Relaxed structures: Fm-3m Ar(100) on P41212 MgAs4(100)

6 cells of Ar(100) on 1 of MgAs4(100), with [001] along [010]; the film is strained by +4.3% and +2.0% in the plane and −4.5% along its normal. The learned potential PET-MAD placed the film on the substrate, for up to three pairs of terminations. DFT then relaxed up to 6 Å on each side of the interface, with the rest of the substrate held and the rest of the film rigid, and the same atoms of each slab alone.

The interface (Ar42As72Mg18), relaxed in r2SCAN+rVV10:
132
Lattice="5.4005 0 0 0 15.8457 0 0 0 57.6" pbc="T T F"
As 2.732 2.511 6.886
Mg 4.222 0.405 6.964
As 3.221 13.855 7.374
As 1.204 1.001 7.923
As 4.999 12.583 8.454
Mg 3.665 3.809 8.989
As 2.402 15.122 9.278
As 5.34 1.953 9.764
As 3.64 11.221 9.939
As 4.871 5.984 10.055
As 0.599 13.863 10.277
As 1.708 3.222 10.724
As 0.035 9.971 10.721
As 3.026 7.196 11.101
Mg 4.367 15.784 11.252
Mg 1.687 11.908 11.801
As 0.295 4.761 11.981
As 2.847 1.95 12.421
As 4.453 8.678 12.508
As 3.256 13.863 12.783
As 2.162 5.942 13.014
As 0.946 0.746 13.251
As 2.577 9.904 13.429
As 5.04 12.63 13.837
Mg 3.766 3.961 13.957
Mg 1.066 7.923 14.525
As 2.34 15.1 14.645
As 5.277 1.98 15.053
As 3.646 11.138 15.231
As 4.862 5.942 15.467
As 0.538 13.865 15.715
As 1.754 3.215 15.952
As 0.124 9.903 16.129
As 3.061 7.177 16.537
Mg 4.334 0 16.657
Mg 1.634 11.884 17.225
As 0.361 4.708 17.345
As 2.824 1.981 17.753
As 4.455 8.669 17.931
As 3.238 13.865 18.168
As 2.162 5.942 18.415
As 0.946 0.746 18.652
As 2.577 9.904 18.829
As 5.04 12.63 19.237
Mg 3.766 3.961 19.357
Mg 1.066 7.923 19.925
As 2.34 15.1 20.046
As 5.277 1.98 20.453
As 3.646 11.138 20.631
As 4.862 5.942 20.868
As 0.538 13.865 21.115
As 1.754 3.215 21.352
As 0.124 9.903 21.53
As 3.061 7.177 21.937
Mg 4.334 0 22.058
Mg 1.634 11.884 22.626
As 0.361 4.708 22.746
As 2.824 1.981 23.154
As 4.455 8.669 23.331
As 3.238 13.865 23.568
As 2.162 5.942 23.815
As 0.946 0.746 24.052
As 2.577 9.904 24.23
As 5.04 12.63 24.638
Mg 3.766 3.961 24.758
Mg 1.066 7.923 25.326
As 2.34 15.1 25.446
As 5.277 1.98 25.854
As 3.646 11.138 26.032
As 4.863 5.918 26.308
As 0.567 13.85 26.511
As 1.728 3.256 26.779
As 0.146 9.92 26.872
As 3.004 7.101 27.355
Mg 4.352 15.801 27.432
Mg 1.677 11.906 28.027
As 0.338 4.691 28.232
As 4.446 8.643 28.593
As 2.782 2.102 28.692
As 3.318 13.857 28.974
As 1.167 0.555 29.18
As 2.215 5.861 29.301
As 2.671 9.925 29.54
As 5.126 12.595 30.033
Mg 1.009 8.058 30.39
As 2.417 15.113 30.856
As 3.9 10.897 31.399
As 0.543 13.888 31.895
Mg 1.537 11.488 32.402
As 0.02 9.391 32.453
Ar 1.576 1.876 33.413
Ar 1.924 6.499 33.716
Ar 4.364 4.087 34.439
Ar 3.04 14.642 34.865
Ar 2.887 9.752 35.26
Ar 0.266 12.21 35.439
Ar 3.088 1.682 37.38
Ar 3.079 6.811 37.466
Ar 0.369 14.954 37.565
Ar 0.434 4.255 37.655
Ar 0.28 9.462 37.676
Ar 3.015 12.272 37.753
Ar 0.354 1.619 40.163
Ar 3.054 4.26 40.163
Ar 0.354 6.901 40.163
Ar 3.054 9.542 40.163
Ar 0.354 12.183 40.163
Ar 3.054 14.824 40.163
Ar 3.054 1.619 42.635
Ar 0.354 4.26 42.635
Ar 3.054 6.901 42.635
Ar 0.354 9.542 42.635
Ar 3.054 12.183 42.635
Ar 0.354 14.824 42.635
Ar 0.354 1.619 45.106
Ar 3.054 4.26 45.106
Ar 0.354 6.901 45.106
Ar 3.054 9.542 45.106
Ar 0.354 12.183 45.106
Ar 3.054 14.824 45.106
Ar 3.047 1.607 47.712
Ar 0.347 4.248 47.712
Ar 3.047 6.889 47.712
Ar 0.347 9.53 47.712
Ar 3.047 12.171 47.712
Ar 0.347 14.812 47.712
Ar 0.341 1.608 50.357
Ar 3.041 4.249 50.357
Ar 0.341 6.89 50.357
Ar 3.041 9.53 50.357
Ar 0.341 12.172 50.357
Ar 3.041 14.812 50.357

The strained slab of Fm-3m Ar(100) alone (Ar42), relaxed in r2SCAN+rVV10:
42
Lattice="5.4005 0 0 0 15.8457 0 0 0 28.8" pbc="T T F"
Ar 0.395 1.571 6.678
Ar 3.095 4.212 6.678
Ar 0.395 6.853 6.678
Ar 3.095 9.494 6.678
Ar 0.395 12.135 6.678
Ar 3.095 14.776 6.678
Ar 3.101 1.571 9.322
Ar 0.401 4.212 9.322
Ar 3.101 6.853 9.322
Ar 0.401 9.494 9.322
Ar 3.101 12.135 9.322
Ar 0.401 14.776 9.322
Ar 0.408 1.583 11.928
Ar 3.108 4.223 11.928
Ar 0.408 6.864 11.928
Ar 3.108 9.505 11.928
Ar 0.408 12.146 11.928
Ar 3.108 14.787 11.928
Ar 3.108 1.583 14.4
Ar 0.408 4.223 14.4
Ar 3.108 6.864 14.4
Ar 0.408 9.505 14.4
Ar 3.108 12.146 14.4
Ar 0.408 14.787 14.4
Ar 0.408 1.583 16.872
Ar 3.108 4.223 16.872
Ar 0.408 6.864 16.872
Ar 3.108 9.505 16.872
Ar 0.408 12.146 16.872
Ar 3.108 14.787 16.872
Ar 3.101 1.57 19.477
Ar 0.401 4.211 19.477
Ar 3.101 6.852 19.477
Ar 0.401 9.493 19.477
Ar 3.101 12.134 19.477
Ar 0.401 14.775 19.477
Ar 0.395 1.571 22.122
Ar 3.095 4.212 22.122
Ar 0.395 6.853 22.122
Ar 3.095 9.494 22.122
Ar 0.395 12.135 22.122
Ar 3.095 14.776 22.122

The interface (Ar42As72Mg18), relaxed in r2SCAN+rVV10:
132
Lattice="5.4005 0 0 0 15.8457 0 0 0 56" pbc="T T F"
As 3.163 13.802 6.654
Mg 1.707 11.593 6.858
As 2.862 9.39 7.374
As 0.354 0.22 7.898
As 4.816 12.487 7.858
As 2.418 14.98 8.66
Mg 1.173 8.073 8.919
As 5.264 2.165 9.026
As 3.48 10.894 9.2
As 4.889 5.956 9.339
As 0.485 13.808 9.639
As 1.848 3.292 9.881
As 0.074 10.016 10.276
As 3.167 7.163 10.548
Mg 4.325 0.043 10.63
As 0.377 4.742 11.243
Mg 1.678 11.896 11.266
As 2.805 1.98 11.684
As 4.465 8.673 11.992
As 3.265 13.885 12.137
As 2.162 5.942 12.38
As 0.946 0.746 12.617
As 2.577 9.904 12.794
As 5.04 12.63 13.202
Mg 3.766 3.961 13.322
Mg 1.066 7.923 13.89
As 2.34 15.1 14.011
As 5.277 1.98 14.418
As 3.646 11.138 14.596
As 4.862 5.942 14.833
As 0.538 13.865 15.08
As 1.754 3.215 15.317
As 0.124 9.903 15.495
As 3.061 7.177 15.902
Mg 4.334 0 16.023
Mg 1.634 11.884 16.591
As 0.361 4.708 16.711
As 2.824 1.981 17.119
As 4.455 8.669 17.296
As 3.238 13.865 17.533
As 2.162 5.942 17.78
As 0.946 0.746 18.017
As 2.577 9.904 18.195
As 5.04 12.63 18.603
Mg 3.766 3.961 18.723
Mg 1.066 7.923 19.291
As 2.34 15.1 19.411
As 5.277 1.98 19.819
As 3.646 11.138 19.996
As 4.862 5.942 20.233
As 0.538 13.865 20.481
As 1.754 3.215 20.718
As 0.124 9.903 20.895
As 3.061 7.177 21.303
Mg 4.334 0 21.423
Mg 1.634 11.884 21.991
As 0.361 4.708 22.111
As 2.824 1.981 22.519
As 4.455 8.669 22.697
As 3.238 13.865 22.934
As 2.162 5.942 23.181
As 0.946 0.746 23.418
As 2.577 9.904 23.596
As 5.04 12.63 24.003
Mg 3.766 3.961 24.123
Mg 1.066 7.923 24.691
As 2.34 15.1 24.812
As 5.277 1.98 25.219
As 3.646 11.138 25.397
As 4.895 5.943 25.655
As 0.56 13.839 25.892
As 1.775 3.204 26.039
As 0.091 9.883 26.331
Mg 4.37 15.831 26.749
As 3.09 7.131 26.795
Mg 1.626 11.804 27.366
As 0.494 4.726 27.494
As 2.805 1.878 27.762
As 4.51 8.619 28.167
As 3.135 13.895 28.422
As 2.222 5.926 28.716
As 0.8 1.024 28.821
As 2.522 9.722 29.057
Mg 3.913 3.808 29.17
As 5.11 12.779 29.423
As 3.048 11.703 30.148
As 2.083 15.256 30.186
As 0.246 2.474 30.695
Mg 4.337 0.354 31.217
As 0.407 13.978 31.407
Ar 3.107 7.555 32.449
Ar 0.338 10.066 32.496
Ar 0.417 5.309 33.279
Ar 3.148 2.816 33.88
Ar 3.17 13.749 34.022
Ar 0.52 0.355 34.413
Ar 3.116 10.325 35.135
Ar 3.155 5.862 35.98
Ar 0.467 13.012 36.194
Ar 0.473 3.255 36.418
Ar 0.454 8.275 36.394
Ar 3.212 0.405 36.64
Ar 0.494 0.376 38.959
Ar 3.194 3.017 38.959
Ar 0.494 5.658 38.959
Ar 3.194 8.299 38.959
Ar 0.494 10.94 38.959
Ar 3.194 13.581 38.959
Ar 3.194 0.376 41.431
Ar 0.494 3.017 41.431
Ar 3.194 5.658 41.431
Ar 0.494 8.299 41.431
Ar 3.194 10.94 41.431
Ar 0.494 13.581 41.431
Ar 0.494 0.376 43.903
Ar 3.194 3.017 43.903
Ar 0.494 5.658 43.903
Ar 3.194 8.299 43.903
Ar 0.494 10.94 43.903
Ar 3.194 13.581 43.903
Ar 3.187 0.364 46.508
Ar 0.487 3.005 46.508
Ar 3.187 5.646 46.508
Ar 0.487 8.287 46.508
Ar 3.187 10.928 46.508
Ar 0.487 13.569 46.508
Ar 0.481 0.365 49.153
Ar 3.182 3.006 49.153
Ar 0.481 5.647 49.153
Ar 3.182 8.287 49.153
Ar 0.481 10.928 49.153
Ar 3.182 13.569 49.153
